Relaxed point defects in Y2Ge2O7 (Fd-3m)

Each is one defect in a periodic cell, named by the atoms that it adds and removes. Nearby atoms may have rearranged, and its site needn't be the most stable one. Unless it was free, the lattice is the bulk crystal's, which may come from another functional.

One O vacancy (Ge24O83Y24), relaxed in HSE06:
131
Lattice="9.8938 -4.9469 4.9469 9.8938 4.9469 -4.9469 -4.9469 4.9469 9.8938" pbc="T T T"
O 11.094 4.169 -3.741
Ge 4.939 2.459 -2.453
Y 9.92 2.498 -2.466
O 13.598 1.737 -1.254
O 11.632 3.747 -1.274
O 3.739 1.648 -1.169
O 5.694 3.691 -1.218
O 8.651 3.709 -1.235
O 11.13 1.247 -0.759
Ge 9.898 -0.001 0.001
Y 14.828 0.005 0.006
Y 7.424 2.47 0.003
Ge 12.367 2.497 -0.023
Ge 4.939 4.927 0.014
Y 9.92 4.939 -0.024
Ge 2.469 2.364 0.11
O 13.598 3.728 0.737
O 3.739 3.642 0.825
O 11.129 -0.76 1.248
O 6.14 1.235 1.238
O 9.133 1.235 1.238
O 13.123 1.236 1.237
O 16.072 1.237 1.237
O 11.13 3.232 1.226
O 6.205 4.195 1.243
O 8.18 6.186 1.234
O 3.742 -1.173 1.649
O 13.595 -1.256 1.739
O 8.662 3.708 1.719
Ge 2.474 0.118 2.356
Ge 4.944 -2.456 2.459
Y 9.913 -2.474 2.491
Y 7.425 0.001 2.472
Ge 12.365 -0.024 2.497
Y 17.304 -0.002 2.475
Ge 9.898 2.473 2.474
Y 14.828 2.468 2.469
Y 2.467 4.933 2.476
Ge 7.438 4.959 2.473
Ge 4.938 7.411 2.474
Y 5.066 2.548 2.551
O 11.129 1.225 3.234
O 6.184 6.178 3.23
O 1.2 1.267 3.252
O 3.742 0.825 3.647
O 11.631 -1.275 3.748
O 5.697 -1.219 3.693
O 8.654 -1.236 3.71
O 13.595 0.735 3.729
O -1.264 1.718 3.708
O 8.664 1.72 3.714
O 0.738 3.723 3.724
O 3.719 3.727 3.726
O 6.683 3.716 3.719
O 10.656 3.708 3.708
O 13.599 3.705 3.708
O 8.666 5.704 3.706
O 3.7 6.664 3.714
O 5.685 8.643 3.698
O 11.093 -3.741 4.168
O 6.208 1.244 4.199
O 16.061 1.226 4.195
Y 7.412 -2.472 4.945
Ge 4.944 0.014 4.93
Y 9.913 -0.017 4.948
Y 2.474 2.473 4.932
Ge 17.298 2.47 4.944
Ge 9.9 4.952 4.944
Y 7.421 7.436 4.948
Ge 7.442 2.474 4.965
Y 12.363 2.471 4.951
Ge -0.009 4.946 4.957
Y 4.928 4.981 4.965
O -1.246 3.706 5.703
O 8.664 3.719 5.708
O 3.683 8.659 5.703
O 9.122 -3.709 6.182
O 11.093 -1.695 6.214
O 6.171 -0.75 6.176
O 1.245 1.232 6.174
O 4.188 1.248 6.166
O 8.183 1.241 6.195
O 11.13 1.237 6.19
O 14.075 1.214 6.193
O 6.19 3.234 6.185
O 16.066 3.219 6.178
O 1.237 4.191 6.189
O 11.126 4.194 6.183
O 3.233 6.186 6.181
O 6.192 6.193 6.188
O 9.135 6.201 6.173
O 8.632 -1.236 6.669
O 3.719 3.715 6.664
O 13.592 3.698 6.662
Ge 9.862 -2.461 7.434
Y 2.476 0.001 7.417
Ge 7.409 0.001 7.421
Y -0.019 2.455 7.386
Ge 4.953 2.476 7.415
Y 9.893 2.468 7.432
Y -2.48 4.944 7.435
Ge 2.491 4.948 7.408
Y 7.423 4.95 7.419
Ge 12.356 4.947 7.419
O 6.179 1.237 8.173
O 1.258 6.177 8.172
O 11.118 6.192 8.17
O 3.717 1.712 8.649
O -1.228 3.694 8.64
O 6.65 -1.239 8.655
O 8.645 0.759 8.669
O 1.736 3.702 8.652
O 5.709 3.712 8.66
O 8.652 3.712 8.662
O 11.597 3.712 8.659
O 3.715 5.701 8.66
O 1.243 1.235 9.133
O 11.119 1.242 9.148
Y 0.119 4.87 9.819
Y 4.946 -0.012 9.899
Ge 2.495 2.455 9.893
Y 7.416 2.469 9.896
Ge 12.352 2.476 9.897
Ge 14.809 4.934 9.881
O 3.717 3.707 10.647
O 3.236 1.225 11.126
O 6.183 1.23 11.13
O 1.262 3.222 11.124
O 11.114 3.225 11.141
O 9.128 1.227 11.153
O 3.685 0.752 13.603
